Relaxed surfaces of TlNbO3 (R3m)

Miller indices refer to the conventional cell with roughly a = 5.8 Å, c = 7.1 Å. A slab's termination, or an adsorbate's site, needn't be the most stable one. Unless it was free, the lattice is the bulk crystal's, which may come from another functional.

A (10-10) slab (7 Nb, 21 O and 7 Tl atoms), relaxed in r2SCAN with the first 13 atoms held:
35
Lattice="5.7953 0 0 0 7.1487 0 0 0 26.4907" pbc="T T F"
O 0 6.911 11.526
Nb 2.898 3.622 11.557
Tl 2.898 7.105 11.557
O 1.422 2.146 12.409
O 4.373 2.146 12.409
Nb 0 1.239 13.23
O 2.898 4.528 13.199
Tl 0 4.722 13.23
O 1.476 6.911 14.082
O 4.319 6.911 14.082
O 0 2.146 14.871
Tl 2.898 2.339 14.903
Nb 2.898 6.005 14.903
O 2.778 1.647 7.063
Tl 2.54 4.278 7.562
O 0.193 4.556 8.514
Nb 2.871 0.861 8.632
O 4.377 6.863 8.886
O 1.37 6.943 8.972
Tl 5.767 2.346 9.773
Nb 5.736 5.801 9.825
O 2.878 2.3 9.851
O 4.332 4.559 10.729
O 1.501 4.568 10.804
O 1.469 4.689 15.749
O 4.332 4.696 15.759
O 2.896 7.039 16.602
Tl 5.794 0.073 16.682
Nb 0.002 3.845 16.719
O 1.385 2.463 17.535
O 4.415 2.468 17.541
Nb 2.9 1.423 17.823
O 0.02 4.881 18.148
Tl 2.866 5.169 18.887
O 2.893 0.612 19.39

A (11-20) slab (5 Nb, 15 O and 5 Tl atoms), relaxed in r2SCAN:
25
Lattice="4.1077 0 0 0.0392 5.8229 0 0 0 29.2142" pbc="T T F"
Tl 4.061 4.985 7.117
O 1.919 3.565 7.377
O 3.995 2.875 9.005
Nb 2.145 2.999 9.117
O 1.922 1.329 10.196
O 1.951 4.411 10.298
Nb 2.115 0.158 11.674
O 3.981 5.804 11.724
Tl 4.122 3.006 11.81
O 1.939 1.411 13.106
O 1.971 4.308 13.19
Tl 4.098 0.116 14.607
O 3.976 2.876 14.607
Nb 2.104 3.08 14.607
O 1.971 4.308 16.024
O 1.939 1.411 16.108
Tl 4.122 3.006 17.404
Nb 2.115 0.158 17.54
O 3.981 5.804 17.49
O 1.951 4.411 18.916
O 1.922 1.329 19.018
Nb 2.145 2.999 20.097
O 3.995 2.875 20.209
O 1.919 3.565 21.838
Tl 4.061 4.985 22.097

A (10-10) slab (7 Nb, 21 O and 7 Tl atoms), relaxed in r2SCAN with the first 15 atoms held:
35
Lattice="5.7953 0 0 0 7.1487 0 0 0 27.2804" pbc="T T F"
O 0 6.911 11.526
Nb 2.898 3.622 11.557
Tl 2.898 7.105 11.557
O 1.422 2.146 12.409
O 4.373 2.146 12.409
Nb 0 1.239 13.23
O 2.898 4.528 13.199
Tl 0 4.722 13.23
O 1.476 6.911 14.082
O 4.319 6.911 14.082
O 0 2.146 14.871
Tl 2.898 2.339 14.903
Nb 2.898 6.005 14.903
O 1.422 4.528 15.755
O 4.373 4.528 15.755
Tl 2.898 2.304 5.512
O 1.583 1.524 7.3
O 4.212 1.524 7.3
Tl 0 3.068 8.205
Nb 2.898 0.907 8.506
O 1.444 6.639 9.057
O 4.351 6.639 9.057
O 2.898 2.14 9.851
Nb 0 5.911 10.017
O 1.445 4.479 10.742
O 4.351 4.479 10.742
O 2.898 6.915 16.614
Tl 0 7.087 16.72
Nb 0 3.729 16.75
O 1.381 2.337 17.591
O 4.414 2.337 17.591
Nb 2.898 1.308 17.853
O 0 4.803 18.17
Tl 2.898 5.029 18.943
O 2.898 0.469 19.406

A (10-11) slab (4 Nb, 12 O and 4 Tl atoms), relaxed in r2SCAN with the first 10 atoms held:
20
Lattice="4.1077 0 0 -0.0196 4.1077 0 0 0 29.2551" pbc="T T F"
O 0.124 1.959 11.498
O 2.13 3.974 11.498
Nb 1.987 2.111 11.649
O 2.13 1.969 13.513
Tl 4.094 0.014 13.65
O 0.104 1.978 15.605
O 2.11 3.994 15.605
Nb 1.967 2.13 15.756
O 2.11 1.988 17.621
Tl 4.074 0.033 17.757
O 0.223 1.87 7.238
O 2.219 3.876 7.238
Nb 2.048 2.05 7.534
O 2.146 1.952 9.361
Tl 0.006 4.082 9.506
O 0.062 1.985 19.777
O 2.103 4.036 19.777
Nb 1.958 2.14 19.933
O 2.107 1.992 21.722
Tl 3.956 0.151 22.067

A (21-31) slab (12 Nb, 36 O and 12 Tl atoms), relaxed in r2SCAN with the first 24 atoms held:
60
Lattice="8.2154 0 0 -4.0488 9.2025 0 0 0 25.8078" pbc="T T F"
Tl -0.006 1.817 11.084
Tl 4.102 1.817 11.084
O -2.13 6.252 11.057
O 1.978 6.252 11.057
O -2.11 9.032 11.922
O 1.998 9.032 11.922
O -0.124 4.448 11.957
O 3.984 4.448 11.957
Nb -1.987 4.651 12.024
Nb 2.121 4.651 12.024
O 1.958 2.576 12.891
O 6.066 2.576 12.891
Tl 0.033 7.344 12.917
Tl 4.141 7.344 12.917
O -0.143 0.772 13.79
O 3.964 0.772 13.79
O -2.13 5.356 13.756
O 1.978 5.356 13.756
Nb 2.101 0.976 13.858
Nb 6.209 0.976 13.858
O -2.11 8.103 14.724
O 1.998 8.103 14.724
Tl 0.014 3.668 14.751
Tl 4.122 3.668 14.751
Tl 4.127 8.431 7.232
O 2.722 3.142 7.376
O 5.377 3.129 7.371
O -0.063 2.609 7.964
Tl 0.019 5.981 8.164
O 2.125 7.259 8.443
O -2.269 7.26 8.484
Nb 1.725 2.516 8.642
Nb 6.364 2.503 8.646
Tl 4.113 5.234 8.714
O 2.051 0.716 9.132
O 5.986 0.717 9.139
O -0.069 7.998 10.099
Nb -1.913 8.118 10.091
Nb 2.18 8.121 10.089
O 1.956 3.603 10.168
O 6.065 3.588 10.163
O 4.025 8.225 10.16
O 1.946 1.609 15.711
O 6.059 1.609 15.713
O -0.091 6.315 15.666
O 4.04 6.251 15.673
Nb -2.007 6.544 15.721
Nb 2.154 6.528 15.7
O -1.964 4.521 16.71
O 1.853 4.523 16.673
Tl 0.039 8.811 17.13
Nb 2.272 2.8 17.208
Nb 5.831 2.799 17.23
O 1.937 7.216 17.378
O -2.048 7.261 17.396
Tl 4.127 8.881 17.734
O 4.046 2.741 17.906
Tl -0.008 5.403 18.45
O 1.261 2.344 18.534
O 6.837 2.3 18.546
